Cd2La2CuAgP4 (Cm)

Cd2La2CuAgP4 was built from MgLaCuP2 (P3m1; itself a constructed crystal) by replacing 50% of the Cu by Ag in an ordered pattern, then replacing Mg by Cd.

The geometry is from r2SCAN (our DFT code, 500 eV cutoff) under symmetry constraints. Single-point runs followed with the hybrid HSE06 (VASP). Values from PBEsol (our DFT code) follow a separate relaxation.

Computing times, on virtual CPUs of a shared AMD EPYC server
Method | k-points | One run
r2SCAN (our DFT code) | 6×6×6 | 2.9 min on 1 CPU
PBEsol (our DFT code) | 6×6×6 | 1.8 min on 1 CPU
SCAN+rVV10 (VASP) | 6×6×6 | not given
r2SCAN+rVV10 (our DFT code) | 6×6×6 | 3.1 min on 1 CPU
HSE12 (our DFT code) | 4×4×4 | 5.1 min on 2 CPUs
HSE06 (VASP) | 4×4×4 | not given
One run is the wall time to compute the 10-atom cell from scratch, at fixed geometry with those k-points, plus any analysis of its bands, orbitals and charges, which differs between methods. Semilocal runs correct the energies, forces and stresses of HSE12 (our DFT code) for a coarse k-mesh, and a single run's time leaves them out.

The formation energy's elemental references include orthorhombic P.

The crystal is monoclinic (Cm). Its primitive cell in fractional coordinates:
a, b, c = 4.226, 7.339, 8.263 Å; α, β, γ = 116.5°, 104.82°, 90°
Cd 0.6986 0.0398 0.3971
Cd 0.1974 0.5257 0.3947
P 0.8838 0.2305 0.7675
P 0.3796 0.6981 0.7592
P 0.1291 0.7983 0.2583
P 0.6253 0.2913 0.2506
Ag 0.3278 0.9933 0.6556
Cu 0.8529 0.5173 0.7059
La 0.9981 0.9996 0.9961
La 0.5051 0.5037 0.0101

At 0 K, r2SCAN finds no imaginary vibration at the zone centre.

Band gap (eV): r2SCAN gives 0.56, HSE06 gives 0.80, PBEsol gives 0.29
Formation energy (eV/atom): r2SCAN gives −0.839, PBEsol gives −0.720
Volume per atom (Å³): r2SCAN gives 21.98, PBEsol gives 21.04
Bulk modulus (GPa): PBEsol gives 79
Harmonic-mean hole mass (m_e): r2SCAN gives 0.30
Shear modulus (GPa): PBEsol gives 35

In r2SCAN the gap is nearly direct. The hybrid HSE12 in our DFT code disagrees on the band gap, giving 1.08 eV.